Relaxed crystal structures

LaMn3Ni2 (P6/mmm), relaxed in r2SCAN:
{"group": "P6/mmm", "cell": {"a": 5.345, "c": 4.084}, "sites": [["La", "1a", 0, 0, 0], ["Ni", "2c", "1/3", "2/3", 0], ["Mn", "3g", 0.5, 0, 0.5]]}

Mn3Ni2Al (P4/mmm), relaxed in r2SCAN:
{"group": "P4/mmm", "cell": {"a": 2.983, "c": 8.831}, "sites": [["Al", "1a", 0, 0, 0], ["Ni", "2g", 0, 0, 0.3363], ["Mn", "2h", 0.5, 0.5, 0.1798], ["Mn", "1d", 0.5, 0.5, 0.5]]}

Mn3Ni2Al (P4/mmm), relaxed in r2SCAN:
{"group": "P4/mmm", "cell": {"a": 2.874, "c": 9.368}, "sites": [["Al", "1a", 0, 0, 0], ["Ni", "2h", 0.5, 0.5, 0.1517], ["Mn", "2g", 0, 0, 0.3143], ["Mn", "1d", 0.5, 0.5, 0.5]]}

Mn3Ni2Ga (Pmmm), relaxed in r2SCAN:
{"group": "Pmmm", "cell": {"a": 3.89, "b": 3.909, "c": 10.259}, "sites": [["Ga", "1a", 0, 0, 0], ["Mn", "1f", 0.5, 0.5, 0], ["Ni", "2r", 0, 0.5, 0.1525], ["Ni", "2s", 0.5, 0, 0.153], ["Mn", "2q", 0, 0, 0.3117], ["Mn", "2t", 0.5, 0.5, 0.3126], ["Mn", "1d", 0.5, 0, 0.5], ["Ga", "1g", 0, 0.5, 0.5]]}

Mn3Ni2Al (Cmmm), relaxed in r2SCAN:
{"group": "Cmmm", "cell": {"a": 12.36, "b": 4.138, "c": 3.077}, "sites": [["Al", "2a", 0, 0, 0], ["Ni", "4g", 0.3364, 0, 0], ["Mn", "2c", 0.5, 0, 0.5], ["Mn", "4h", 0.1731, 0, 0.5]]}

Mn3Ni2Ga (Pmmm), relaxed in r2SCAN:
{"group": "Pmmm", "cell": {"a": 8.614, "b": 8.858, "c": 3.082}, "sites": [["Mn", "1a", 0, 0, 0], ["Ga", "2i", 0.3289, 0, 0], ["Ni", "2m", 0, 0.339, 0], ["Ni", "4y", 0.3357, 0.3401, 0], ["Ga", "1h", 0.5, 0.5, 0.5], ["Mn", "4z", 0.1663, 0.1814, 0.5], ["Mn", "2p", 0.5, 0.1794, 0.5], ["Mn", "2l", 0.1676, 0.5, 0.5]]}
